Relaxed surfaces of FeNi6B3 (P63mc)

Miller indices refer to the conventional cell with roughly a = 6.9 Å, c = 4.3 Å. A slab's termination, or an adsorbate's site, needn't be the most stable one. Unless it was free, the lattice is the bulk crystal's, which may come from another functional.

A (10-10) slab (12 B, 4 Fe and 24 Ni atoms, net moment 8.5 μB), relaxed in PBEsol:
40
Lattice="4.3157 0 0 0 6.9075 0 0 0 25.0741" pbc="T T F"
Ni 2.12 3.454 7.216
Ni 0.858 1.322 7.428
Ni 0.858 5.586 7.428
B 3.258 1.902 7.604
B 3.258 5.005 7.604
Ni 3.04 0 8.099
Fe 4.307 3.454 8.409
B 1.15 0 8.811
Ni 2.174 2.165 9.311
Ni 2.174 4.742 9.311
Ni 0.008 1.309 9.842
Ni 0.008 5.599 9.842
B 3.403 3.454 10.223
Fe 2.187 0 10.546
Ni 0.872 3.454 11.051
B 1.195 1.495 11.426
B 1.195 5.412 11.426
Ni 3.024 2.183 11.789
Ni 3.024 4.724 11.789
Ni 0.003 0 12.032
Ni 2.161 0 13.042
Ni 0.866 2.183 13.285
Ni 0.866 4.724 13.285
B 3.353 1.495 13.648
B 3.353 5.412 13.648
Ni 3.03 3.454 14.023
Fe 0.029 0 14.528
B 1.245 3.454 14.851
Ni 2.166 1.309 15.232
Ni 2.166 5.599 15.232
Ni 0.016 2.165 15.763
Ni 0.016 4.742 15.763
B 3.308 0 16.263
Fe 2.15 3.454 16.665
Ni 0.882 0 16.975
B 1.1 1.902 17.47
B 1.1 5.005 17.47
Ni 3.015 1.322 17.646
Ni 3.015 5.586 17.646
Ni 4.277 3.454 17.858

A (0001) slab (18 B, 6 Fe and 36 Ni atoms, net moment 14.4 μB), relaxed in PBEsol with the first 20 atoms held:
60
Lattice="6.9075 0 0 -3.4537 5.9821 0 0 0 26.1071" pbc="T T F"
Ni 3.454 0.515 11.386
Ni 2.173 2.734 11.386
Ni 4.735 2.734 11.386
Fe 0 3.988 11.41
Ni 0 1.484 12.238
Ni -2.169 5.24 12.238
Ni 2.169 5.24 12.238
B 1.958 1.131 12.563
B 4.949 1.131 12.563
B 3.454 3.721 12.563
Ni -1.281 3.249 13.544
Ni 1.281 3.249 13.544
Ni 0 5.467 13.544
Fe 3.454 1.994 13.568
Ni 1.285 0.742 14.396
Ni 5.623 0.742 14.396
Ni 3.454 4.498 14.396
B 0 2.261 14.721
B -1.496 4.852 14.721
B 1.496 4.852 14.721
Ni 3.454 0.513 7.086
Ni 2.171 2.735 7.086
Ni 4.737 2.735 7.086
Fe 0 3.988 7.269
Ni 0 1.519 8.004
Ni -2.138 5.223 8.004
Ni 2.138 5.223 8.004
B 1.955 1.129 8.174
B 4.952 1.129 8.174
B 3.454 3.724 8.174
Ni -1.292 3.242 9.229
Ni 1.292 3.242 9.229
Ni 0 5.48 9.229
Fe 3.454 1.994 9.285
Ni 1.298 0.749 10.064
Ni 5.61 0.749 10.064
Ni 3.454 4.484 10.064
B 0 2.251 10.402
B -1.504 4.857 10.402
B 1.504 4.857 10.402
Ni 3.454 0.494 15.697
Ni 2.155 2.744 15.697
Ni 4.753 2.744 15.697
Fe 0 3.988 15.746
Ni 0 1.507 16.55
Ni -2.148 5.228 16.55
Ni 2.148 5.228 16.55
B 1.959 1.131 16.842
B 4.949 1.131 16.842
B 3.454 3.721 16.842
Fe 3.454 1.994 17.815
Ni -1.327 3.222 17.957
Ni 1.327 3.222 17.957
Ni 0 5.52 17.957
Ni 1.344 0.776 18.648
Ni 5.563 0.776 18.648
Ni 3.454 4.43 18.648
B 0 2.149 18.781
B -1.593 4.908 18.781
B 1.593 4.908 18.781

A (10-11) slab (18 B, 6 Fe and 36 Ni atoms, net moment 12.5 μB), relaxed in PBEsol with the first 20 atoms held:
60
Lattice="6.9075 0 0 3.4537 7.3764 0 0 0 23.7193" pbc="T T F"
Ni 3.454 5.468 10.57
Ni 2.173 1.571 10.721
Ni 4.735 1.571 10.721
Ni 6.907 3.083 10.681
B 1.958 3.56 10.738
B 4.949 3.56 10.738
Ni 6.907 6.752 10.695
B 4.949 6.656 11.165
B 8.866 6.656 11.165
Fe 6.907 0.567 11.474
Ni 5.623 4.947 11.997
Ni 8.192 4.947 11.997
Fe 3.454 3.447 12.058
B 3.454 1.459 12.254
Ni 1.281 2.415 12.772
Ni 5.627 2.415 12.772
Ni 2.169 0.036 12.879
Ni 4.739 0.036 12.879
Ni 3.454 5.895 12.923
B 6.907 3.905 13.149
Ni 3.454 2.882 7.168
Ni 6.907 0.478 7.316
Ni 5.553 6.313 7.264
Ni 8.262 6.313 7.264
B 1.923 0.92 7.376
B 4.984 0.92 7.376
Ni 6.907 4.323 7.517
B 1.993 4.194 7.597
B 4.914 4.194 7.597
Fe 3.454 5.445 8.014
Ni 1.298 2.443 8.411
Ni 5.61 2.443 8.411
Fe 3.454 0.873 8.53
B 6.907 6.26 8.706
Ni 4.735 7.278 9.286
Ni 9.08 7.278 9.286
Ni 3.454 3.359 9.442
Ni 5.573 4.897 9.419
Ni 8.242 4.897 9.419
B 6.907 1.408 9.613
Ni 6.907 0.632 14.029
Ni 3.454 1.85 14.179
Ni 2.208 4.096 14.216
Ni 4.699 4.096 14.216
Ni 6.907 5.622 14.198
B 4.945 6.082 14.242
B 8.87 6.082 14.242
B 1.485 1.824 14.691
B 5.423 1.824 14.691
Fe 6.907 3.189 15
Ni 2.131 0.09 15.523
Ni 4.777 0.09 15.523
Fe 3.454 6.06 15.547
B 3.454 4.125 15.944
Ni 5.538 5.006 16.21
Ni 8.277 5.006 16.21
Ni 6.907 1.239 16.276
Ni 2.181 2.638 16.272
Ni 4.727 2.638 16.272
B 6.907 6.318 16.344

A (11-20) slab (18 B, 6 Fe and 36 Ni atoms, net moment 13.7 μB), relaxed in PBEsol with the first 20 atoms held:
60
Lattice="4.3157 0 0 0 11.9641 0 0 0 23.2204" pbc="T T F"
Ni 2.158 0.515 10.524
Fe 0.024 1.994 10.524
B 3.335 3.721 10.524
Ni 0.852 4.498 10.524
Ni 3.01 7.466 10.524
B 1.177 8.243 10.524
Fe 2.182 9.97 10.524
Ni 0 11.449 10.524
Ni 2.158 2.734 11.805
Ni 3.01 5.24 11.809
Ni 0.852 6.724 11.809
Ni 0 9.231 11.805
B 3.335 1.131 12.019
B 1.177 10.834 12.019
B 1.177 4.852 12.482
B 3.335 7.113 12.482
Ni 0.852 0.742 12.693
Ni 0 3.249 12.697
Ni 2.158 8.716 12.697
Ni 3.01 11.222 12.693
Ni 3.045 1.512 7.145
Fe 2.218 4.023 7.101
Fe 0.06 7.942 7.101
Ni 0.888 10.453 7.145
B 1.266 2.26 7.206
Ni 4.236 5.499 7.187
Ni 2.078 6.466 7.187
B 3.424 9.704 7.206
Ni 4.314 3.261 8.274
Ni 2.156 8.703 8.274
Ni 0.859 0.753 8.36
Ni 3.016 11.212 8.36
B 1.184 4.878 8.529
B 3.342 7.086 8.529
B 3.328 1.137 9.011
B 1.17 10.827 9.011
Ni 2.148 2.758 9.252
Ni 2.992 5.23 9.284
Ni 0.834 6.734 9.284
Ni 4.306 9.206 9.252
Ni 2.975 1.452 13.95
Ni 0.818 10.512 13.95
B 1.161 2.231 14.02
Fe 2.144 4.008 14.014
Ni 0.015 5.448 13.96
Ni 2.173 6.516 13.96
Fe 4.302 7.956 14.014
B 3.318 9.733 14.02
Ni 4.242 3.178 15.24
Ni 2.084 8.786 15.24
Ni 0.882 0.65 15.327
Ni 3.04 11.314 15.327
B 1.023 4.769 15.666
B 3.181 7.196 15.666
B 3.444 1.32 15.867
B 1.287 10.644 15.867
Ni 2.086 2.697 15.993
Ni 2.985 5.237 15.957
Ni 0.827 6.727 15.957
Ni 4.244 9.267 15.993
